Relaxed structures: Fm-3m MgO(100) on Fd-3m MgAl2O4(100)

4 cells of MgO(100) on 1 of MgAl2O4(100), with [01-1] along [011]; the film is strained by −3.7% and −3.7% in the plane and +2.4% along its normal. The learned potential PET-MAD placed the film on the substrate, for up to three pairs of terminations. DFT then relaxed up to 6 Å on each side of the interface, with the rest of the substrate held and the rest of the film rigid, and the same atoms of each slab alone.

The interface (18 Al, 45 Mg and 72 O atoms), relaxed in r2SCAN+rVV10:
135
Lattice="5.7005 0 0 0 5.7005 0 0 0 51.2" pbc="T T F"
O 1.285 3.203 6.531
O 4.088 4.568 7.08
Al 5.66 3.941 7.165
Mg 2.751 3.095 7.702
O 5.614 1.124 8.776
Al 4.183 5.614 8.814
O 2.785 1.272 8.881
O 0.094 4.374 8.906
Al 1.347 0.054 9.14
O 2.715 4.439 9.151
Mg 0.008 2.702 9.945
O 4.086 0.012 10.824
O 1.56 0.078 10.943
Al 2.87 1.448 10.968
Al 2.835 4.282 10.989
O 1.573 2.844 11.091
O 4.125 2.849 11.069
Mg 5.639 5.698 11.991
O 2.85 1.578 12.882
O 2.85 4.122 12.882
Al 1.425 2.85 12.99
Al 4.275 2.85 12.99
O 0 1.578 13.099
O 0 4.122 13.099
Mg 2.85 0 13.998
O 1.272 2.85 14.897
O 4.429 2.85 14.897
Al 0 1.425 15.006
Al 0 4.275 15.006
O 1.272 0 15.114
O 4.429 0 15.114
Mg 2.85 2.85 16.014
O 0 1.272 16.913
O 0 4.429 16.913
Al 1.425 0 17.021
Al 4.275 0 17.021
O 2.85 1.272 17.13
O 2.85 4.429 17.13
Mg 0 2.85 18.029
O 1.578 0 18.928
O 4.122 0 18.928
Al 2.85 1.425 19.037
Al 2.85 4.275 19.037
O 1.578 2.85 19.145
O 4.122 2.85 19.145
Mg 5.696 5.652 20.04
O 2.857 1.571 20.963
Al 1.427 2.863 21.05
Al 4.278 2.869 21.048
O 2.852 4.122 20.954
O 0.001 1.581 21.072
O 0.008 4.101 21.194
Mg 2.877 5.667 22.123
Al 5.687 1.34 22.868
O 1.266 2.779 22.939
O 4.443 2.787 23.019
O 4.517 0 23.118
Al 5.681 4.248 23.242
O 1.276 0.058 23.295
Mg 2.827 2.396 24.014
O 0.333 4.22 25.04
O 2.584 1.134 25.331
Al 1.42 5.58 25.256
Mg 5.58 4.013 27.102
O 1.323 5.488 27.106
Mg 2.804 1.263 27.316
O 4.196 2.657 27.503
O 4.2 5.476 27.546
Mg 5.593 1.235 27.629
O 1.327 2.656 27.58
Mg 2.776 4.053 27.645
O 2.753 1.206 29.685
O 5.625 1.205 29.683
Mg 1.329 2.652 29.664
Mg 4.198 2.654 29.678
O 2.75 4.085 29.688
Mg 4.198 5.486 29.661
O 5.624 4.082 29.765
Mg 1.332 5.491 29.818
Mg 2.768 1.225 31.856
Mg 5.608 1.225 31.873
O 1.341 2.642 31.864
O 4.186 2.643 31.853
Mg 2.768 4.066 31.872
Mg 5.609 4.066 31.858
O 1.341 5.499 31.879
O 4.186 5.498 31.866
O 2.763 1.221 34.015
O 5.613 1.221 34.015
Mg 1.338 2.646 34.015
Mg 4.188 2.646 34.015
O 2.763 4.071 34.015
O 5.613 4.071 34.015
Mg 1.338 5.496 34.015
Mg 4.188 5.496 34.015
Mg 2.763 1.221 36.157
Mg 5.613 1.221 36.157
O 1.338 2.646 36.157
O 4.188 2.646 36.157
Mg 2.763 4.071 36.157
Mg 5.613 4.071 36.157
O 1.338 5.496 36.157
O 4.188 5.496 36.157
O 2.763 1.221 38.299
O 5.613 1.221 38.299
Mg 1.338 2.646 38.299
Mg 4.188 2.646 38.299
O 2.763 4.071 38.299
O 5.613 4.071 38.299
Mg 1.338 5.496 38.299
Mg 4.188 5.496 38.299
Mg 2.762 1.221 40.445
Mg 5.612 1.221 40.445
O 1.336 2.646 40.424
O 4.187 2.646 40.424
Mg 2.762 4.071 40.445
Mg 5.612 4.071 40.445
O 1.336 5.496 40.424
O 4.187 5.496 40.424
O 2.76 1.22 42.562
O 5.611 1.22 42.562
Mg 1.335 2.646 42.582
Mg 4.186 2.646 42.582
O 2.76 4.071 42.562
O 5.611 4.071 42.562
Mg 1.335 5.496 42.582
Mg 4.186 5.496 42.582
Mg 2.76 1.221 44.718
Mg 5.61 1.221 44.718
O 1.335 2.646 44.726
O 4.186 2.646 44.726
Mg 2.76 4.071 44.718
Mg 5.61 4.071 44.718
O 1.335 5.496 44.726
O 4.186 5.496 44.726

The strained slab of Fm-3m MgO(100) alone (36 Mg and 36 O atoms), relaxed in r2SCAN+rVV10:
72
Lattice="5.7005 0 0 0 5.7005 0 0 0 30.24" pbc="T T F"
Mg 2.76 1.229 6.54
Mg 5.61 1.229 6.54
O 1.335 2.654 6.504
O 4.185 2.654 6.504
Mg 2.76 4.079 6.54
Mg 5.61 4.079 6.54
O 1.335 5.505 6.504
O 4.185 5.505 6.504
O 2.76 1.229 8.679
O 5.611 1.229 8.679
Mg 1.335 2.654 8.674
Mg 4.185 2.654 8.674
O 2.76 4.079 8.679
O 5.611 4.079 8.679
Mg 1.335 5.505 8.674
Mg 4.185 5.505 8.674
Mg 2.76 1.229 10.828
Mg 5.611 1.229 10.828
O 1.335 2.654 10.828
O 4.186 2.654 10.828
Mg 2.76 4.079 10.828
Mg 5.611 4.079 10.828
O 1.335 5.505 10.828
O 4.186 5.505 10.828
O 2.761 1.229 12.978
O 5.611 1.229 12.978
Mg 1.335 2.654 12.978
Mg 4.186 2.654 12.978
O 2.761 4.079 12.978
O 5.611 4.079 12.978
Mg 1.335 5.505 12.978
Mg 4.186 5.505 12.978
Mg 2.761 1.229 15.12
Mg 5.611 1.229 15.12
O 1.335 2.654 15.12
O 4.186 2.654 15.12
Mg 2.761 4.079 15.12
Mg 5.611 4.079 15.12
O 1.335 5.505 15.12
O 4.186 5.505 15.12
O 2.761 1.229 17.262
O 5.611 1.229 17.262
Mg 1.335 2.654 17.262
Mg 4.186 2.654 17.262
O 2.761 4.079 17.262
O 5.611 4.079 17.262
Mg 1.335 5.505 17.262
Mg 4.186 5.505 17.262
Mg 2.759 1.229 19.408
Mg 5.609 1.229 19.408
O 1.334 2.654 19.387
O 4.184 2.654 19.387
Mg 2.759 4.079 19.408
Mg 5.609 4.079 19.408
O 1.334 5.504 19.387
O 4.184 5.504 19.387
O 2.758 1.229 21.525
O 5.608 1.229 21.525
Mg 1.333 2.654 21.545
Mg 4.183 2.654 21.545
O 2.758 4.079 21.525
O 5.608 4.079 21.525
Mg 1.333 5.504 21.545
Mg 4.183 5.504 21.545
Mg 2.758 1.229 23.681
Mg 5.608 1.229 23.681
O 1.333 2.654 23.689
O 4.183 2.654 23.689
Mg 2.758 4.079 23.681
Mg 5.608 4.079 23.681
O 1.333 5.504 23.689
O 4.183 5.504 23.689
